Relaxed structures: Pna21 CdP2(100) on R-3m Sr3V2O8(01-12)

3 cells of CdP2(100) on 2 of Sr3V2O8(01-12), with [010] along [2-1-10]; the film is strained by +3.3% and −4.0% in the plane and +0.4% along its normal. The learned potential PET-MAD placed the film on the substrate, for up to three pairs of terminations. DFT then relaxed up to 6 Å on each side of the interface, with the rest of the substrate held and the rest of the film rigid, and the same atoms of each slab alone.

The interface (24 Cd, 80 O, 48 P, 30 Sr and 20 V atoms), relaxed in r2SCAN+rVV10:
202
Lattice="5.5787 0 0 0 14.8892 0 0 0 56" pbc="T T F"
O 2.357 3.592 7.419
O 2.357 11.036 7.419
Sr 0.085 2.872 8.067
Sr 0.085 10.316 8.067
O 2.166 6.242 8.189
O 2.166 13.687 8.189
V 2.667 4.714 8.644
V 2.667 12.159 8.644
O 4.34 4.606 9.195
O 4.34 12.051 9.195
O 4.301 1.289 9.461
O 4.301 8.733 9.461
O 1.394 1.445 9.58
O 1.394 8.89 9.58
Sr 0.251 6.611 9.773
Sr 0.251 14.056 9.773
O 1.555 4.329 9.937
O 1.555 11.774 9.937
V 2.867 1.159 10.394
V 2.867 8.603 10.394
O 2.736 7.092 11.171
O 2.736 14.536 11.171
Sr 0.032 2.866 11.418
Sr 0.032 10.311 11.418
O 2.986 2.357 11.617
O 2.986 9.801 11.617
O 5.513 5.377 11.959
O 5.513 12.822 11.959
Sr 2.804 4.875 12.202
Sr 2.804 12.32 12.202
O 0.037 0.682 12.432
O 0.037 8.126 12.432
V 0 6.603 13.158
V 0 14.047 13.158
O 1.395 3.368 13.817
O 4.183 3.368 13.817
O 1.395 10.813 13.817
O 4.183 10.813 13.817
Sr 2.789 1.174 13.977
Sr 2.789 8.618 13.977
O 1.395 6.424 14.137
O 4.183 6.424 14.137
O 1.395 13.869 14.137
O 4.183 13.869 14.137
V 0 3.189 14.796
V 0 10.634 14.796
O 0 1.658 15.531
O 0 9.102 15.531
Sr 2.789 4.953 15.736
Sr 2.789 12.397 15.736
O 0 4.414 15.996
O 0 11.859 15.996
O 2.789 0.024 16.314
O 2.789 7.469 16.314
Sr 0 6.93 16.574
Sr 0 14.374 16.574
O 2.789 2.78 16.779
O 2.789 10.225 16.779
V 2.789 1.248 17.514
V 2.789 8.693 17.514
O 1.394 5.458 18.172
O 4.185 5.458 18.172
O 1.394 12.903 18.172
O 4.185 12.903 18.172
Sr 0 3.264 18.333
Sr 0 10.709 18.333
O 1.394 1.07 18.493
O 4.185 1.07 18.493
O 1.394 8.514 18.493
O 4.185 8.514 18.493
V 2.789 5.28 19.152
V 2.789 12.724 19.152
O 2.789 3.748 19.887
O 2.789 11.193 19.887
Sr 0 7.043 20.092
Sr 0 14.488 20.092
O 2.789 6.504 20.351
O 2.789 13.949 20.351
O 0 2.114 20.67
O 0 9.559 20.67
Sr 2.789 1.576 20.929
Sr 2.789 9.02 20.929
O 0 4.87 21.134
O 0 12.315 21.134
V 0 3.339 21.869
V 0 10.783 21.869
O 1.395 0.104 22.528
O 4.183 0.104 22.528
O 1.395 7.549 22.528
O 4.183 7.549 22.528
Sr 2.789 5.354 22.689
Sr 2.789 12.799 22.689
O 1.395 3.16 22.849
O 4.183 3.16 22.849
O 1.395 10.605 22.849
O 4.183 10.605 22.849
V 0 7.37 23.507
V 0 14.815 23.507
O 0.031 5.838 24.21
O 0.017 13.299 24.258
Sr 2.812 1.64 24.421
Sr 2.797 9.117 24.442
O 5.499 1.154 24.692
O 5.532 8.58 24.733
O 2.975 4.206 25.039
O 2.945 11.6 25.056
Sr 0.018 3.661 25.221
Sr 0.003 11.117 25.334
O 2.718 14.313 25.45
O 2.716 6.937 25.523
V 2.885 5.409 26.259
V 2.832 12.817 26.261
O 1.543 2.153 26.629
O 1.614 9.629 26.773
Sr 0.193 14.776 26.878
Sr 0.3 7.41 26.953
O 1.439 5.145 27.124
O 1.36 12.534 27.089
O 4.329 1.983 27.248
O 4.335 5.308 27.169
O 4.273 12.686 27.181
O 4.36 9.514 27.384
V 2.7 1.775 27.848
V 2.756 9.416 28.031
O 2.341 0.228 28.326
Sr 0.09 3.674 28.526
O 2.344 7.874 28.661
Sr 0.02 11.295 28.808
O 2.36 2.878 29.12
O 2.51 10.664 29.183
Cd 2.87 7.384 30.83
P 4.791 13.921 30.841
P 4.844 9.067 30.997
Cd 2.884 12.145 30.968
Cd 2.793 2.348 31.223
P 4.745 4.045 31.274
P 0.676 12.854 32.047
P 0.731 7.987 32.153
P 3.803 0.331 32.367
P 0.629 2.973 32.426
P 3.731 5.55 32.474
P 3.841 10.336 32.495
P 5.341 6.553 33.514
P 5.397 11.425 33.51
P 5.327 1.308 33.573
Cd 1.695 9.685 33.838
Cd 1.705 14.522 33.773
Cd 1.641 4.834 33.908
Cd 4.474 2.228 35.784
Cd 4.474 7.192 35.784
Cd 4.474 12.155 35.784
P 2.551 3.94 36.099
P 2.551 8.903 36.099
P 2.551 13.866 36.099
P 0.978 2.956 37.207
P 0.978 7.919 37.207
P 0.978 12.882 37.207
P 3.488 0.478 37.399
P 3.488 5.441 37.399
P 3.488 10.404 37.399
P 1.928 1.458 38.512
P 1.928 6.422 38.512
P 1.928 11.385 38.512
Cd 0.001 4.727 38.812
Cd 0.001 9.69 38.812
Cd 0.001 14.653 38.812
Cd 2.789 2.246 40.769
Cd 2.789 7.209 40.769
Cd 2.789 12.172 40.769
P 4.713 3.943 41.069
P 4.713 8.906 41.069
P 4.713 13.869 41.069
P 0.695 2.957 42.179
P 0.695 7.92 42.179
P 0.695 12.884 42.179
P 3.768 0.476 42.378
P 3.768 5.439 42.378
P 3.768 10.402 42.378
P 5.347 1.457 43.484
P 5.347 6.42 43.484
P 5.347 11.383 43.484
Cd 1.689 4.704 43.793
Cd 1.689 9.667 43.793
Cd 1.689 14.63 43.793
Cd 4.456 2.234 45.715
Cd 4.456 7.197 45.715
Cd 4.456 12.16 45.715
P 2.59 3.955 46.027
P 2.59 8.918 46.027
P 2.59 13.881 46.027
P 1.033 2.877 47.068
P 1.033 7.84 47.068
P 1.033 12.803 47.068
P 3.425 0.523 47.38
P 3.425 5.486 47.38
P 3.425 10.449 47.38
Cd 0.115 4.899 48.282
Cd 0.115 9.862 48.282
Cd 0.115 14.825 48.282
P 2.009 1.621 48.611
P 2.009 6.583 48.611
P 2.009 11.547 48.611

The strained slab of Pna21 CdP2(100) alone (24 Cd and 48 P atoms), relaxed in r2SCAN+rVV10:
72
Lattice="5.5787 0 0 0 14.8892 0 0 0 30.72" pbc="T T F"
P 4.841 4.061 6.511
P 4.842 9.024 6.511
P 4.841 13.987 6.51
Cd 2.94 2.396 6.832
Cd 2.94 7.359 6.832
Cd 2.94 12.322 6.832
P 0.671 2.963 7.754
P 0.671 7.926 7.754
P 0.671 12.89 7.754
P 3.852 0.361 8.046
P 3.852 5.324 8.046
P 3.852 10.288 8.046
P 5.398 1.438 9.107
P 5.398 6.401 9.107
P 5.398 11.364 9.107
Cd 1.697 4.673 9.414
Cd 1.697 9.636 9.414
Cd 1.697 14.599 9.414
Cd 4.5 2.188 11.353
Cd 4.5 7.151 11.353
Cd 4.5 12.114 11.353
P 2.577 3.899 11.668
P 2.577 8.863 11.668
P 2.577 13.825 11.668
P 1.003 2.915 12.776
P 1.003 7.878 12.776
P 1.003 12.841 12.776
P 3.514 0.437 12.969
P 3.514 5.401 12.969
P 3.514 10.364 12.969
P 1.954 1.418 14.081
P 1.954 6.381 14.081
P 1.954 11.344 14.081
Cd 0.027 4.687 14.381
Cd 0.027 9.65 14.381
Cd 0.027 14.613 14.381
Cd 2.815 2.206 16.339
Cd 2.815 7.169 16.339
Cd 2.815 12.132 16.339
P 4.739 3.903 16.639
P 4.739 8.866 16.639
P 4.739 13.829 16.639
P 0.721 2.917 17.749
P 0.721 7.88 17.749
P 0.721 12.843 17.749
P 3.794 0.435 17.947
P 3.794 5.399 17.947
P 3.794 10.362 17.947
P 5.372 1.416 19.053
P 5.372 6.379 19.053
P 5.372 11.342 19.053
Cd 1.715 4.664 19.363
Cd 1.715 9.627 19.363
Cd 1.715 14.59 19.363
Cd 4.482 2.193 21.284
Cd 4.482 7.156 21.284
Cd 4.482 12.119 21.284
P 2.615 3.915 21.597
P 2.615 8.878 21.597
P 2.615 13.841 21.597
P 1.059 2.836 22.637
P 1.059 7.799 22.637
P 1.059 12.762 22.637
P 3.451 0.483 22.95
P 3.451 5.446 22.95
P 3.451 10.409 22.95
Cd 0.14 4.858 23.852
Cd 0.14 9.821 23.852
Cd 0.14 14.784 23.852
P 2.035 1.58 24.181
P 2.035 6.543 24.181
P 2.035 11.506 24.181
